Relaxed structures: R-3m KYS2(0001) on Fm-3m ZrO2(111)

6 cells of KYS2(0001) on 8 of ZrO2(111), with [1-100] along [10-1]; the film is strained by +3.0% and +3.0% in the plane and −2.0% along its normal. The learned potential PET-MAD placed the film on the substrate, for up to three pairs of terminations. DFT then relaxed up to 6 Å on each side of the interface, with the rest of the substrate held and the rest of the film rigid, and the same atoms of each slab alone.

The interface (18 K, 112 O, 36 S, 18 Y and 56 Zr atoms), relaxed in r2SCAN+rVV10:
240
Lattice="7.1852 0 0 0 12.4452 0 0 0 56" pbc="T T F"
O 0.003 2.074 6.69
O 3.596 2.074 6.69
O 1.799 5.186 6.69
O 5.392 5.186 6.69
O 0.003 8.297 6.69
O 3.596 8.297 6.69
O 1.799 11.408 6.69
O 5.392 11.408 6.69
Zr 1.795 3.103 7.485
Zr 5.387 3.103 7.485
Zr 3.591 6.214 7.485
Zr 7.184 6.214 7.485
Zr 1.795 9.326 7.485
Zr 5.387 9.326 7.485
Zr 3.591 12.437 7.485
Zr 7.184 12.437 7.485
O 1.798 1.035 8.225
O 5.391 1.035 8.225
O 0.002 4.146 8.225
O 3.595 4.146 8.225
O 1.798 7.258 8.225
O 5.391 7.258 8.225
O 0.002 10.369 8.225
O 3.595 10.369 8.225
O 1.797 3.109 9.632
O 5.39 3.109 9.632
O 0.001 6.221 9.632
O 3.593 6.221 9.632
O 1.797 9.332 9.632
O 5.39 9.332 9.632
O 0.001 12.443 9.632
O 3.593 12.443 9.632
Zr 1.792 1.035 10.378
Zr 5.385 1.035 10.378
Zr 3.588 4.146 10.378
Zr 7.181 4.146 10.378
Zr 1.792 7.257 10.378
Zr 5.385 7.257 10.378
Zr 3.588 10.369 10.378
Zr 7.181 10.369 10.378
O 0.001 2.072 11.107
O 3.593 2.072 11.107
O 1.797 5.184 11.107
O 5.39 5.184 11.107
O 0.001 8.295 11.107
O 3.593 8.295 11.107
O 1.797 11.406 11.107
O 5.39 11.406 11.107
O 1.796 1.037 12.577
O 5.389 1.037 12.577
O 0 4.148 12.577
O 3.593 4.148 12.577
O 1.796 7.26 12.577
O 5.389 7.26 12.577
O 0 10.371 12.577
O 3.593 10.371 12.577
Zr 0 2.074 13.31
Zr 3.593 2.074 13.31
Zr 1.796 5.186 13.31
Zr 5.389 5.186 13.31
Zr 0 8.297 13.31
Zr 3.593 8.297 13.31
Zr 1.796 11.408 13.31
Zr 5.389 11.408 13.31
O 0 0 14.043
O 3.593 0 14.043
O 1.796 3.111 14.043
O 5.389 3.111 14.043
O 0 6.223 14.043
O 3.593 6.223 14.043
O 1.796 9.334 14.043
O 5.389 9.334 14.043
O 0 2.074 15.51
O 3.593 2.074 15.51
O 1.796 5.186 15.51
O 5.389 5.186 15.51
O 0 8.297 15.51
O 3.593 8.297 15.51
O 1.796 11.408 15.51
O 5.389 11.408 15.51
Zr 0 0 16.243
Zr 3.593 0 16.243
Zr 1.796 3.111 16.243
Zr 5.389 3.111 16.243
Zr 0 6.223 16.243
Zr 3.593 6.223 16.243
Zr 1.796 9.334 16.243
Zr 5.389 9.334 16.243
O 1.796 1.037 16.977
O 5.389 1.037 16.977
O 0 4.148 16.977
O 3.593 4.148 16.977
O 1.796 7.26 16.977
O 5.389 7.26 16.977
O 0 10.371 16.977
O 3.593 10.371 16.977
O 0 0 18.443
O 3.593 0 18.443
O 1.796 3.111 18.443
O 5.389 3.111 18.443
O 0 6.223 18.443
O 3.593 6.223 18.443
O 1.796 9.334 18.443
O 5.389 9.334 18.443
Zr 1.796 1.037 19.177
Zr 5.389 1.037 19.177
Zr 0 4.148 19.177
Zr 3.593 4.148 19.177
Zr 1.796 7.26 19.177
Zr 5.389 7.26 19.177
Zr 0 10.371 19.177
Zr 3.593 10.371 19.177
O 0 2.074 19.91
O 3.593 2.074 19.91
O 1.796 5.186 19.91
O 5.389 5.186 19.91
O 0 8.297 19.91
O 3.593 8.297 19.91
O 1.796 11.408 19.91
O 5.389 11.408 19.91
O 5.373 1.002 21.345
O 5.404 7.222 21.348
O 1.861 0.988 21.376
O 0.013 4.228 21.408
O 3.603 4.175 21.443
O 1.734 7.207 21.383
O 3.585 10.448 21.401
O 7.171 10.396 21.443
Zr 0.037 2.065 22.109
Zr 3.633 2.075 22.133
Zr 1.798 5.188 22.093
Zr 5.382 5.215 22.143
Zr 3.551 8.277 22.113
Zr 7.148 8.298 22.145
Zr 1.799 11.411 22.08
Zr 5.396 11.434 22.134
O 1.797 3.05 22.811
O 5.486 3.037 22.824
O 5.285 9.249 22.828
O 1.801 9.282 22.803
O 7.172 0.092 22.866
O 3.606 6.306 22.885
O 3.685 0.071 22.989
O 7.096 6.302 23
O 1.796 5.149 24.179
O 1.789 11.384 24.162
O 3.652 2.28 24.325
O 5.232 5.033 24.302
O 7.138 8.526 24.337
O 5.563 11.25 24.289
O 0.071 2.123 24.369
O 3.503 8.335 24.376
Zr 5.549 3.058 24.987
Zr 1.88 3.179 24.985
Zr 5.215 9.264 24.979
Zr 1.724 9.454 24.984
Zr 0.057 12.382 25.039
Zr 3.645 0.02 25.085
Zr 3.516 6.148 25.075
Zr 7.145 6.231 25.099
O 5.408 0.978 25.729
O 5.373 7.206 25.729
O 1.917 0.97 25.802
O 0.007 4.249 25.839
O 1.668 7.176 25.835
O 3.595 10.482 25.8
O 3.29 4.326 26.022
O 0.337 10.595 26.048
K 1.61 4.229 28.497
K 1.536 8.333 28.539
K 1.566 12.405 28.51
S 6.391 0.025 30.343
S 2.773 2.098 30.291
S 6.398 4.183 30.333
S 2.778 6.267 30.321
S 2.777 10.389 30.334
S 6.383 8.327 30.353
Y 4.015 0.032 31.725
Y 4.019 4.174 31.718
Y 4.013 8.327 31.743
Y 0.371 2.105 31.763
Y 0.366 6.249 31.785
Y 0.365 10.402 31.792
S 1.608 0.035 33.198
S 5.168 2.106 33.19
S 1.612 4.174 33.192
S 5.167 6.245 33.201
S 1.602 8.324 33.209
S 5.167 10.405 33.207
K 6.38 0.03 35.311
K 2.788 2.104 35.311
K 6.38 4.178 35.311
K 2.788 6.252 35.311
K 6.38 8.326 35.311
K 2.788 10.401 35.311
S 3.985 0.03 37.435
S 0.392 2.104 37.435
S 3.985 4.178 37.435
S 0.392 6.253 37.435
S 3.985 8.327 37.435
S 0.392 10.401 37.435
Y 1.591 0.03 38.874
Y 5.184 2.104 38.874
Y 1.591 4.178 38.874
Y 5.184 6.253 38.874
Y 1.591 8.327 38.874
Y 5.184 10.401 38.874
S 6.38 0.029 40.314
S 2.788 2.103 40.314
S 6.38 4.177 40.314
S 2.788 6.251 40.314
S 6.38 8.326 40.314
S 2.788 10.4 40.314
K 3.985 0.03 42.438
K 0.393 2.104 42.438
K 3.985 4.178 42.438
K 0.393 6.252 42.438
K 3.985 8.326 42.438
K 0.393 10.401 42.438
S 1.567 0.03 44.544
S 5.205 2.104 44.543
S 1.567 4.179 44.544
S 5.205 6.253 44.543
S 1.567 8.327 44.544
S 5.205 10.401 44.543
Y 2.813 2.101 45.949
Y 2.813 6.25 45.949
Y 2.813 10.398 45.949
Y 6.354 0.025 46.019
Y 6.354 4.173 46.019
Y 6.354 8.321 46.019
S 3.969 0.03 47.391
S 0.415 2.102 47.443
S 3.969 4.178 47.391
S 0.415 6.251 47.443
S 3.969 8.327 47.391
S 0.415 10.399 47.443
K 1.623 0.026 49.238
K 1.623 4.174 49.238
K 1.623 8.323 49.238

The strained slab of R-3m KYS2(0001) alone (18 K, 36 S and 18 Y atoms), relaxed in r2SCAN+rVV10:
72
Lattice="7.1852 0 0 0 12.4452 0 0 0 34.56" pbc="T T F"
K 1.571 0.033 6.934
K 1.571 4.181 6.934
K 1.571 8.33 6.934
S 2.783 2.107 8.699
S 2.783 6.256 8.699
S 2.783 10.404 8.699
S 6.41 0.033 8.751
S 6.41 4.182 8.751
S 6.41 8.33 8.75
Y 4.031 0.033 10.127
Y 4.031 4.182 10.127
Y 4.031 8.33 10.127
Y 0.38 2.107 10.189
Y 0.38 6.256 10.189
Y 0.38 10.404 10.19
S 1.627 0.034 11.597
S 5.176 2.108 11.593
S 1.627 4.182 11.597
S 5.176 6.256 11.593
S 1.627 8.33 11.597
S 5.176 10.404 11.593
K 6.396 0.034 13.714
K 2.803 2.108 13.714
K 6.396 4.182 13.714
K 2.803 6.256 13.714
K 6.396 8.331 13.714
K 2.803 10.405 13.714
S 4 0.034 15.838
S 0.407 2.108 15.838
S 4 4.183 15.838
S 0.407 6.257 15.838
S 4 8.331 15.838
S 0.407 10.405 15.838
Y 1.606 0.034 17.277
Y 5.199 2.108 17.277
Y 1.606 4.183 17.277
Y 5.199 6.257 17.277
Y 1.606 8.331 17.277
Y 5.199 10.405 17.277
S 6.396 0.033 18.717
S 2.803 2.107 18.717
S 6.396 4.181 18.717
S 2.803 6.256 18.717
S 6.396 8.33 18.717
S 2.803 10.404 18.717
K 4 0.034 20.841
K 0.408 2.108 20.841
K 4 4.182 20.841
K 0.408 6.256 20.841
K 4 8.331 20.841
K 0.408 10.405 20.841
S 1.582 0.035 22.947
S 5.22 2.108 22.947
S 1.582 4.183 22.947
S 5.22 6.257 22.947
S 1.582 8.331 22.947
S 5.22 10.405 22.947
Y 6.369 0.029 24.422
Y 2.828 2.105 24.352
Y 6.369 4.177 24.422
Y 2.828 6.254 24.352
Y 6.369 8.326 24.422
Y 2.828 10.402 24.352
S 3.984 0.034 25.794
S 0.43 2.106 25.847
S 3.984 4.182 25.794
S 0.43 6.255 25.847
S 3.984 8.331 25.794
S 0.43 10.403 25.847
K 1.638 0.03 27.641
K 1.638 4.179 27.641
K 1.638 8.327 27.641
